Relaxed structures from a DFT study of CH3CH2CH2 adsorbed on Si-terminated C54-TiSi2(111)

They can include metastable forms and reference structures, such as a clean host or a free molecule. Learned potentials proposed many of the starting structures, and made any amorphous part.

A slab (C3H7Si48Ti24), relaxed in rev-vdW-DF2 with the first 30 atoms held:
82
Lattice="11.8869 0 0 -3.2621 11.4608 0 0 0 25" pbc="T T F"
Si 0.07 2.651 6
Si 6.014 2.651 6
Si 2.945 6.471 6
Si 8.889 6.471 6
Si -0.123 10.292 6
Si 5.82 10.292 6
Si 3.042 1.896 6.934
Si 8.986 1.896 6.934
Si -0.026 5.716 6.934
Si 5.917 5.716 6.934
Si 2.849 9.536 6.934
Si 8.792 9.536 6.934
Ti 5.072 0.384 7.256
Ti 11.016 0.384 7.256
Ti 2.004 4.204 7.256
Ti 7.947 4.204 7.256
Ti -1.065 8.024 7.256
Ti 4.879 8.024 7.256
Ti -0.968 3.448 8.19
Ti 4.975 3.448 8.19
Ti 1.907 7.269 8.19
Ti 7.85 7.269 8.19
Ti -1.162 11.089 8.19
Ti 4.782 11.089 8.19
Si 1.062 1.936 8.512
Si 7.005 1.936 8.512
Si 3.937 5.757 8.512
Si 9.88 5.757 8.512
Si 0.868 9.577 8.512
Si 6.812 9.577 8.512
Si 3.991 1.201 9.449
Si 9.946 1.211 9.458
Si 0.928 5.028 9.461
Si 6.868 5.03 9.457
Si -2.138 8.843 9.459
Si 3.802 8.85 9.457
Si 2.922 3.446 9.722
Si 8.862 3.449 9.738
Si -0.145 7.27 9.732
Si 5.793 7.273 9.729
Si 2.723 11.094 9.726
Si 8.674 11.088 9.733
Si -0.039 2.702 10.543
Si 2.818 6.521 10.541
Si 8.76 6.499 10.544
Si -0.25 10.333 10.549
Si 5.705 10.336 10.545
Si 5.899 2.727 10.576
Ti 2.003 1.186 11.126
Ti 7.932 1.187 11.12
Ti -1.08 4.997 11.127
Ti 4.856 5.013 11.106
Ti 1.798 8.819 11.128
Ti 7.745 8.818 11.121
Ti 4.94 0.428 11.899
Ti 10.881 0.437 11.9
Ti 1.885 4.252 11.902
Ti 7.813 4.258 11.921
Ti -1.2 8.084 11.896
Ti 4.736 8.084 11.898
Si 9.774 2.732 12.234
Si 3.909 2.762 12.225
Si 6.687 6.565 12.249
Si 3.631 10.372 12.243
Si 0.75 6.556 12.258
Si -2.31 10.389 12.26
Si 6.244 2.383 12.949
Si 0.222 2.587 12.903
Si 3.087 6.422 12.9
Si 9.03 6.459 12.902
Si 0.028 10.245 12.915
Si 5.966 10.237 12.909
H 7.735 4.166 14.09
C 6.94 3.428 14.407
H 5.278 4.801 14.605
H 7.521 2.702 15.007
C 5.899 4.164 15.258
H 4.432 2.551 15.396
H 6.425 4.85 15.945
C 5.01 3.215 16.059
H 5.61 2.579 16.728
H 4.294 3.775 16.677

A slab (C3H7Si48Ti24), relaxed in rev-vdW-DF2 with the first 30 atoms held:
82
Lattice="11.8869 0 0 -3.2621 11.4608 0 0 0 25" pbc="T T F"
Si 0.07 2.651 6
Si 6.014 2.651 6
Si 2.945 6.471 6
Si 8.889 6.471 6
Si -0.123 10.292 6
Si 5.82 10.292 6
Si 3.042 1.896 6.934
Si 8.986 1.896 6.934
Si -0.026 5.716 6.934
Si 5.917 5.716 6.934
Si 2.849 9.536 6.934
Si 8.792 9.536 6.934
Ti 5.072 0.384 7.256
Ti 11.016 0.384 7.256
Ti 2.004 4.204 7.256
Ti 7.947 4.204 7.256
Ti -1.065 8.024 7.256
Ti 4.879 8.024 7.256
Ti -0.968 3.448 8.19
Ti 4.975 3.448 8.19
Ti 1.907 7.269 8.19
Ti 7.85 7.269 8.19
Ti -1.162 11.089 8.19
Ti 4.782 11.089 8.19
Si 1.062 1.936 8.512
Si 7.005 1.936 8.512
Si 3.937 5.757 8.512
Si 9.88 5.757 8.512
Si 0.868 9.577 8.512
Si 6.812 9.577 8.512
Si 3.798 8.841 9.45
Si 3.997 1.207 9.461
Si 9.937 1.21 9.457
Si 0.93 5.023 9.458
Si 6.87 5.03 9.457
Si -2.134 8.851 9.458
Si 2.923 3.449 9.731
Si 8.862 3.453 9.729
Si -0.144 7.268 9.733
Si 5.792 7.275 9.727
Si 2.729 11.086 9.723
Si 8.668 11.089 9.737
Si -0.059 2.679 10.543
Si 5.886 2.701 10.541
Si 2.818 6.513 10.549
Si 8.774 6.516 10.545
Si -0.233 10.342 10.543
Si 5.706 10.368 10.577
Ti 1.987 1.176 11.127
Ti 7.923 1.193 11.105
Ti -1.073 4.997 11.121
Ti 4.866 4.999 11.128
Ti 1.809 8.826 11.125
Ti 7.739 8.826 11.119
Ti 4.953 0.432 11.901
Ti 10.882 0.44 11.919
Ti 1.868 4.265 11.895
Ti 7.805 4.263 11.898
Ti -1.2 8.078 11.9
Ti 4.746 8.068 11.901
Si 9.756 2.745 12.249
Si 6.701 6.552 12.242
Si -2.308 10.373 12.235
Si 3.712 10.401 12.231
Si 3.817 2.736 12.258
Si 0.758 6.569 12.26
Si 0.213 2.64 12.9
Si 6.154 2.604 12.899
Si 3.096 6.424 12.915
Si 9.035 6.415 12.909
Si 6.052 10.024 12.945
Si 0.027 10.229 12.903
H 10.796 0.36 14.096
C 6.737 11.078 14.398
H 8.335 0.988 14.561
H 7.313 10.357 15.008
C 8.946 0.357 15.228
H 4.992 11.081 15.671
H 10.228 1.993 15.881
C 9.573 1.223 16.32
H 8.8 1.737 16.909
H 10.181 0.619 17.011

A slab (C3H7Si48Ti24), relaxed in rev-vdW-DF2 with the first 30 atoms held:
82
Lattice="11.8869 0 0 -3.2621 11.4608 0 0 0 25" pbc="T T F"
Si 0.07 2.651 6
Si 6.014 2.651 6
Si 2.945 6.471 6
Si 8.889 6.471 6
Si -0.123 10.292 6
Si 5.82 10.292 6
Si 3.042 1.896 6.934
Si 8.986 1.896 6.934
Si -0.026 5.716 6.934
Si 5.917 5.716 6.934
Si 2.849 9.536 6.934
Si 8.792 9.536 6.934
Ti 5.072 0.384 7.256
Ti 11.016 0.384 7.256
Ti 2.004 4.204 7.256
Ti 7.947 4.204 7.256
Ti -1.065 8.024 7.256
Ti 4.879 8.024 7.256
Ti -0.968 3.448 8.19
Ti 4.975 3.448 8.19
Ti 1.907 7.269 8.19
Ti 7.85 7.269 8.19
Ti -1.162 11.089 8.19
Ti 4.782 11.089 8.19
Si 1.062 1.936 8.512
Si 7.005 1.936 8.512
Si 3.937 5.757 8.512
Si 9.88 5.757 8.512
Si 0.868 9.577 8.512
Si 6.812 9.577 8.512
Si 3.798 8.841 9.449
Si 3.997 1.207 9.461
Si 9.937 1.21 9.457
Si 0.93 5.023 9.458
Si 6.87 5.03 9.457
Si -2.134 8.851 9.457
Si 2.923 3.449 9.731
Si 8.862 3.453 9.729
Si -0.144 7.268 9.733
Si 5.792 7.275 9.727
Si 2.729 11.086 9.723
Si 8.668 11.089 9.737
Si -0.059 2.679 10.543
Si 5.886 2.701 10.541
Si 2.818 6.513 10.549
Si 8.774 6.516 10.545
Si -0.233 10.343 10.543
Si 5.706 10.368 10.577
Ti 1.987 1.176 11.127
Ti 7.923 1.193 11.105
Ti -1.073 4.998 11.121
Ti 4.866 4.999 11.128
Ti 1.81 8.826 11.125
Ti 7.739 8.826 11.119
Ti 4.953 0.432 11.902
Ti 10.883 0.439 11.919
Ti 1.868 4.265 11.896
Ti 7.805 4.263 11.898
Ti -1.199 8.077 11.899
Ti 4.746 8.069 11.901
Si 9.756 2.745 12.248
Si 6.701 6.552 12.242
Si -2.307 10.372 12.234
Si 3.713 10.401 12.231
Si 3.817 2.736 12.258
Si 0.759 6.569 12.26
Si 0.213 2.639 12.9
Si 6.154 2.604 12.899
Si 3.096 6.424 12.915
Si 9.035 6.416 12.909
Si 6.052 10.025 12.945
Si 0.028 10.228 12.903
H 10.804 0.358 14.089
C 6.741 11.081 14.394
H 8.346 0.999 14.556
H 7.314 10.359 15.006
C 8.956 0.367 15.224
H 5 11.097 15.674
H 10.247 2 15.865
C 9.591 1.235 16.31
H 8.823 1.756 16.9
H 10.199 0.632 17.001

A slab (C3H7Si48Ti24), relaxed in rev-vdW-DF2 with the first 30 atoms held:
82
Lattice="11.8869 0 0 -3.2621 11.4608 0 0 0 25" pbc="T T F"
Si 0.07 2.651 6
Si 6.014 2.651 6
Si 2.945 6.471 6
Si 8.889 6.471 6
Si -0.123 10.292 6
Si 5.82 10.292 6
Si 3.042 1.896 6.934
Si 8.986 1.896 6.934
Si -0.026 5.716 6.934
Si 5.917 5.716 6.934
Si 2.849 9.536 6.934
Si 8.792 9.536 6.934
Ti 5.072 0.384 7.256
Ti 11.016 0.384 7.256
Ti 2.004 4.204 7.256
Ti 7.947 4.204 7.256
Ti -1.065 8.024 7.256
Ti 4.879 8.024 7.256
Ti -0.968 3.448 8.19
Ti 4.975 3.448 8.19
Ti 1.907 7.269 8.19
Ti 7.85 7.269 8.19
Ti -1.162 11.089 8.19
Ti 4.782 11.089 8.19
Si 1.062 1.936 8.512
Si 7.005 1.936 8.512
Si 3.937 5.757 8.512
Si 9.88 5.757 8.512
Si 0.868 9.577 8.512
Si 6.812 9.577 8.512
Si -2.146 8.842 9.449
Si 3.993 1.21 9.457
Si 9.94 1.207 9.461
Si 0.927 5.029 9.457
Si 6.874 5.023 9.459
Si 3.809 8.851 9.458
Si 8.867 3.449 9.732
Si 2.918 3.453 9.729
Si -0.152 7.274 9.726
Si 5.799 7.267 9.733
Si 2.725 11.089 9.738
Si 8.671 11.087 9.722
Si -0.057 2.701 10.541
Si 5.885 2.679 10.544
Si 2.83 6.516 10.545
Si 8.761 6.512 10.549
Si 5.711 10.342 10.543
Si -0.238 10.368 10.575
Ti 1.981 1.192 11.106
Ti 7.932 1.176 11.127
Ti -1.077 4.999 11.128
Ti 4.87 4.997 11.121
Ti 1.795 8.827 11.12
Ti 7.753 8.826 11.125
Ti 4.938 0.437 11.921
Ti 10.896 0.432 11.902
Ti 1.861 4.264 11.897
Ti 7.812 4.264 11.896
Ti -1.198 8.068 11.898
Ti 4.744 8.077 11.9
Si 3.812 2.745 12.248
Si 0.756 6.552 12.243
Si -2.229 10.402 12.223
Si 3.637 10.373 12.235
Si 9.761 2.736 12.259
Si 6.702 6.569 12.26
Si 0.212 2.602 12.9
Si 6.155 2.639 12.902
Si 3.091 6.416 12.909
Si 9.04 6.424 12.915
Si 0.105 10.024 12.947
Si 5.972 10.228 12.903
H 4.86 0.34 14.093
C 0.795 11.071 14.406
H 2.408 1.001 14.585
H 1.365 10.343 15.014
C 3.014 0.356 15.246
H -1.738 10.224 15.368
H 3.54 1.038 15.938
C -1.157 10.879 16.036
H -1.872 11.449 16.647
H -0.572 10.235 16.71

A slab (C3H7Si48Ti24), relaxed in rev-vdW-DF2 with the first 30 atoms held:
82
Lattice="11.8869 0 0 -3.2621 11.4608 0 0 0 25" pbc="T T F"
Si 0.07 2.651 6
Si 6.014 2.651 6
Si 2.945 6.471 6
Si 8.889 6.471 6
Si -0.123 10.292 6
Si 5.82 10.292 6
Si 3.042 1.896 6.934
Si 8.986 1.896 6.934
Si -0.026 5.716 6.934
Si 5.917 5.716 6.934
Si 2.849 9.536 6.934
Si 8.792 9.536 6.934
Ti 5.072 0.384 7.256
Ti 11.016 0.384 7.256
Ti 2.004 4.204 7.256
Ti 7.947 4.204 7.256
Ti -1.065 8.024 7.256
Ti 4.879 8.024 7.256
Ti -0.968 3.448 8.19
Ti 4.975 3.448 8.19
Ti 1.907 7.269 8.19
Ti 7.85 7.269 8.19
Ti -1.162 11.089 8.19
Ti 4.782 11.089 8.19
Si 1.062 1.936 8.512
Si 7.005 1.936 8.512
Si 3.937 5.757 8.512
Si 9.88 5.757 8.512
Si 0.868 9.577 8.512
Si 6.812 9.577 8.512
Si 9.933 1.201 9.449
Si 4.002 1.211 9.458
Si 0.925 5.03 9.459
Si 6.871 5.028 9.46
Si -2.141 8.849 9.457
Si 3.805 8.844 9.458
Si 2.919 3.449 9.737
Si 8.865 3.448 9.724
Si -0.15 7.272 9.732
Si 5.798 7.27 9.731
Si 2.73 11.088 9.733
Si 8.666 11.093 9.727
Si 5.904 2.703 10.543
Si 2.817 6.501 10.543
Si 8.763 6.521 10.542
Si -0.239 10.336 10.546
Si 5.693 10.333 10.548
Si -0.047 2.723 10.568
Ti 1.985 1.185 11.119
Ti 7.944 1.185 11.124
Ti -1.086 5.01 11.116
Ti 4.863 4.998 11.126
Ti 1.802 8.819 11.122
Ti 7.741 8.819 11.126
Ti 4.938 0.438 11.899
Ti 10.882 0.432 11.897
Ti 1.872 4.263 11.918
Ti 7.823 4.253 11.903
Ti -1.209 8.085 11.9
Ti 4.744 8.085 11.895
Si 3.826 2.734 12.233
Si 9.836 2.757 12.234
Si -2.315 10.374 12.244
Si 0.743 6.568 12.253
Si 6.694 6.558 12.258
Si 3.633 10.39 12.26
Si 0.277 2.414 12.936
Si 6.161 2.586 12.903
Si 9.032 6.418 12.902
Si 3.087 6.461 12.901
Si 0.018 10.243 12.911
Si 5.971 10.246 12.913
H 1.688 4.239 14.11
C 1.001 3.401 14.418
H 2.576 1.976 14.861
H 0.153 3.915 14.905
H 0.41 0.796 15.395
C 1.772 2.504 15.402
C 0.874 1.493 16.112
H 2.273 3.149 16.145
H 0.062 1.999 16.658
H 1.448 0.897 16.835
